Relaxed structures from a DFT study of Ru(CH2CHCHCH2)(CO) adsorbed on Ru(0001)

They can include metastable forms and reference structures, such as a clean host or a free molecule. Learned potentials proposed many of the starting structures, and made any amorphous part.

A slab (C5H6ORu65), relaxed in rev-vdW-DF2 with the first 32 atoms held:
77
Lattice="10.8425 0 0 -5.4212 9.3898 0 0 0 25" pbc="T T F"
Ru 0 1.565 6
Ru 2.711 1.565 6
Ru 5.421 1.565 6
Ru 8.132 1.565 6
Ru -1.355 3.912 6
Ru 1.355 3.912 6
Ru 4.066 3.912 6
Ru 6.777 3.912 6
Ru -2.711 6.26 6
Ru 0 6.26 6
Ru 2.711 6.26 6
Ru 5.421 6.26 6
Ru -4.066 8.607 6
Ru -1.355 8.607 6
Ru 1.355 8.607 6
Ru 4.066 8.607 6
Ru 1.355 0.783 8.138
Ru 4.066 0.783 8.138
Ru 6.777 0.783 8.138
Ru 9.487 0.783 8.138
Ru 0 3.13 8.138
Ru 2.711 3.13 8.138
Ru 5.421 3.13 8.138
Ru 8.132 3.13 8.138
Ru -1.355 5.477 8.138
Ru 1.355 5.477 8.138
Ru 4.066 5.477 8.138
Ru 6.777 5.477 8.138
Ru -2.711 7.825 8.138
Ru 0 7.825 8.138
Ru 2.711 7.825 8.138
Ru 5.421 7.825 8.138
Ru 0.006 1.565 10.266
Ru 2.72 1.555 10.259
Ru 5.424 1.553 10.259
Ru 8.14 1.564 10.266
Ru -1.349 3.911 10.268
Ru 1.366 3.913 10.262
Ru 4.072 3.895 10.259
Ru 6.779 3.915 10.262
Ru -2.702 6.259 10.28
Ru 0.005 6.257 10.279
Ru 2.721 6.257 10.263
Ru 5.426 6.257 10.263
Ru -4.062 8.606 10.277
Ru -1.35 8.6 10.278
Ru 1.366 8.606 10.279
Ru 4.072 8.603 10.264
Ru 1.361 0.797 12.33
Ru 4.07 0.767 12.335
Ru 6.774 0.799 12.328
Ru 9.49 0.789 12.329
Ru 0.012 3.131 12.329
Ru 8.123 3.131 12.329
Ru -1.354 5.47 12.333
Ru 1.341 5.479 12.338
Ru 6.8 5.481 12.338
Ru -2.712 7.832 12.335
Ru 0.008 7.834 12.333
Ru 2.694 7.846 12.331
Ru 5.444 7.848 12.33
Ru 2.64 3.094 12.365
Ru 5.495 3.097 12.36
Ru 4.069 5.542 12.407
Ru 4.071 3.861 14.385
C 4.07 5.851 14.423
O 4.078 6.726 15.233
H 5.062 1.684 15.608
H 2.905 1.77 15.615
H 6.525 2.791 15.552
H 1.541 2.995 15.552
C 5.446 2.705 15.684
C 2.609 2.82 15.684
C 3.354 3.744 16.462
C 4.778 3.685 16.462
H 5.328 4.529 16.885
H 2.875 4.629 16.887

A slab (C5H6ORu65), relaxed in rev-vdW-DF2 with the first 32 atoms held:
77
Lattice="10.8425 0 0 -5.4212 9.3898 0 0 0 25" pbc="T T F"
Ru 0 1.565 6
Ru 2.711 1.565 6
Ru 5.421 1.565 6
Ru 8.132 1.565 6
Ru -1.355 3.912 6
Ru 1.355 3.912 6
Ru 4.066 3.912 6
Ru 6.777 3.912 6
Ru -2.711 6.26 6
Ru 0 6.26 6
Ru 2.711 6.26 6
Ru 5.421 6.26 6
Ru -4.066 8.607 6
Ru -1.355 8.607 6
Ru 1.355 8.607 6
Ru 4.066 8.607 6
Ru 1.355 0.783 8.138
Ru 4.066 0.783 8.138
Ru 6.777 0.783 8.138
Ru 9.487 0.783 8.138
Ru 0 3.13 8.138
Ru 2.711 3.13 8.138
Ru 5.421 3.13 8.138
Ru 8.132 3.13 8.138
Ru -1.355 5.477 8.138
Ru 1.355 5.477 8.138
Ru 4.066 5.477 8.138
Ru 6.777 5.477 8.138
Ru -2.711 7.825 8.138
Ru 0 7.825 8.138
Ru 2.711 7.825 8.138
Ru 5.421 7.825 8.138
Ru 4.072 3.9 10.238
Ru -4.053 8.602 10.247
Ru 0.002 1.563 10.276
Ru 2.715 1.566 10.267
Ru 5.432 1.554 10.279
Ru 8.137 1.563 10.27
Ru -1.349 3.909 10.257
Ru 1.358 3.913 10.267
Ru 6.779 3.915 10.26
Ru -2.708 6.253 10.27
Ru 0.011 6.256 10.269
Ru 2.723 6.251 10.263
Ru 5.413 6.265 10.254
Ru -1.358 8.616 10.273
Ru 1.367 8.602 10.276
Ru 4.075 8.601 10.287
Ru 1.347 0.766 12.329
Ru 4.054 0.8 12.327
Ru 6.781 0.829 12.324
Ru 9.492 0.818 12.337
Ru -0.005 3.108 12.322
Ru 2.736 3.146 12.322
Ru 5.42 3.102 12.325
Ru 8.138 3.122 12.323
Ru -1.374 5.471 12.314
Ru -2.693 7.844 12.322
Ru -0.023 7.843 12.345
Ru 3.976 5.379 12.369
Ru 6.825 5.449 12.415
Ru 1.328 5.452 12.382
Ru 2.693 7.844 12.428
Ru 5.454 7.974 12.383
Ru 4.982 6.519 14.196
C 1.157 7.133 14.313
H 0.204 7.762 14.325
C 6.775 5.529 14.403
C 0.95 5.714 14.499
C 2.326 7.891 14.669
H -0.074 5.428 14.778
H 2.157 8.966 14.806
H 1.709 5.15 15.052
C 3.466 7.313 15.386
O 7.259 5.29 15.466
H 3.218 6.416 15.987
H 4.011 8.06 15.987

A slab (C5H6ORu65), relaxed in rev-vdW-DF2 with the first 32 atoms held:
77
Lattice="10.8425 0 0 -5.4212 9.3898 0 0 0 25" pbc="T T F"
Ru 0 1.565 6
Ru 2.711 1.565 6
Ru 5.421 1.565 6
Ru 8.132 1.565 6
Ru -1.355 3.912 6
Ru 1.355 3.912 6
Ru 4.066 3.912 6
Ru 6.777 3.912 6
Ru -2.711 6.26 6
Ru 0 6.26 6
Ru 2.711 6.26 6
Ru 5.421 6.26 6
Ru -4.066 8.607 6
Ru -1.355 8.607 6
Ru 1.355 8.607 6
Ru 4.066 8.607 6
Ru 1.355 0.783 8.138
Ru 4.066 0.783 8.138
Ru 6.777 0.783 8.138
Ru 9.487 0.783 8.138
Ru 0 3.13 8.138
Ru 2.711 3.13 8.138
Ru 5.421 3.13 8.138
Ru 8.132 3.13 8.138
Ru -1.355 5.477 8.138
Ru 1.355 5.477 8.138
Ru 4.066 5.477 8.138
Ru 6.777 5.477 8.138
Ru -2.711 7.825 8.138
Ru 0 7.825 8.138
Ru 2.711 7.825 8.138
Ru 5.421 7.825 8.138
Ru 4.09 8.614 10.247
Ru 0.003 1.567 10.251
Ru 2.72 1.561 10.274
Ru 5.423 1.564 10.278
Ru 8.133 1.562 10.252
Ru -1.353 3.908 10.278
Ru 1.36 3.915 10.274
Ru 4.08 3.91 10.28
Ru 6.789 3.909 10.275
Ru -2.703 6.258 10.275
Ru 0.009 6.257 10.262
Ru 2.719 6.258 10.259
Ru 5.42 6.261 10.269
Ru -4.066 8.606 10.268
Ru -1.35 8.607 10.27
Ru 1.365 8.602 10.261
Ru 4.12 0.763 12.32
Ru 6.758 0.793 12.332
Ru -0.013 3.138 12.343
Ru 5.447 3.134 12.329
Ru 8.136 3.111 12.331
Ru -1.348 5.479 12.33
Ru 1.343 5.481 12.321
Ru 4.077 5.451 12.33
Ru 6.764 5.504 12.331
Ru -2.701 7.802 12.325
Ru -0.025 7.827 12.327
Ru 1.398 0.802 12.427
Ru 9.468 0.856 12.371
Ru 2.725 3.149 12.353
Ru 2.653 7.774 12.422
Ru 5.511 7.78 12.383
C 1.494 2.212 14.155
Ru 4.221 8.896 14.287
H 2.41 2.853 14.355
C 2.607 7.607 14.387
H 0.588 2.757 14.506
C 1.652 0.84 14.61
H 2.684 0.524 14.804
C 0.656 0.107 15.394
O 2.181 7.139 15.394
H -0.751 1.734 15.837
H -4.39 8.558 15.815
C 10.317 0.67 15.942
H 9.87 0.191 16.819

A slab (C5H6ORu65), relaxed in rev-vdW-DF2 with the first 32 atoms held:
77
Lattice="10.8425 0 0 -5.4212 9.3898 0 0 0 25" pbc="T T F"
Ru 0 1.565 6
Ru 2.711 1.565 6
Ru 5.421 1.565 6
Ru 8.132 1.565 6
Ru -1.355 3.912 6
Ru 1.355 3.912 6
Ru 4.066 3.912 6
Ru 6.777 3.912 6
Ru -2.711 6.26 6
Ru 0 6.26 6
Ru 2.711 6.26 6
Ru 5.421 6.26 6
Ru -4.066 8.607 6
Ru -1.355 8.607 6
Ru 1.355 8.607 6
Ru 4.066 8.607 6
Ru 1.355 0.783 8.138
Ru 4.066 0.783 8.138
Ru 6.777 0.783 8.138
Ru 9.487 0.783 8.138
Ru 0 3.13 8.138
Ru 2.711 3.13 8.138
Ru 5.421 3.13 8.138
Ru 8.132 3.13 8.138
Ru -1.355 5.477 8.138
Ru 1.355 5.477 8.138
Ru 4.066 5.477 8.138
Ru 6.777 5.477 8.138
Ru -2.711 7.825 8.138
Ru 0 7.825 8.138
Ru 2.711 7.825 8.138
Ru 5.421 7.825 8.138
Ru 1.366 3.91 10.246
Ru -0.015 6.269 10.25
Ru 2.718 6.252 10.248
Ru 0.01 1.564 10.272
Ru 2.718 1.558 10.258
Ru 5.43 1.56 10.279
Ru 8.138 1.561 10.266
Ru -1.347 3.906 10.275
Ru 4.071 3.91 10.26
Ru 6.785 3.908 10.28
Ru -2.705 6.256 10.275
Ru 5.429 6.256 10.261
Ru -4.061 8.604 10.274
Ru -1.349 8.604 10.275
Ru 1.364 8.604 10.274
Ru 4.072 8.598 10.273
Ru 4.064 0.75 12.324
Ru 1.359 0.779 12.331
Ru 6.795 0.77 12.331
Ru 9.492 0.781 12.329
Ru 0.015 3.134 12.344
Ru 8.153 3.121 12.331
Ru -1.353 5.473 12.332
Ru 1.344 5.486 12.321
Ru 6.805 5.495 12.325
Ru -2.709 7.824 12.338
Ru 0.005 7.823 12.331
Ru 2.717 7.814 12.342
Ru 5.425 7.821 12.333
Ru 2.693 3.109 12.396
Ru 5.461 3.107 12.369
Ru 4.066 5.502 12.406
C 3.922 3.998 13.927
O 4.895 3.436 14.487
Ru 2.244 4.907 14.48
H 1.233 2.529 15.785
H 3.701 6.937 15.938
C 1.851 3.398 16.015
C 3.277 5.946 16.104
H 2.853 3.165 16.383
H 0.098 4.645 16.352
C 1.19 4.61 16.358
C 1.889 5.858 16.402
H 1.287 6.77 16.427
H 3.99 5.196 16.456
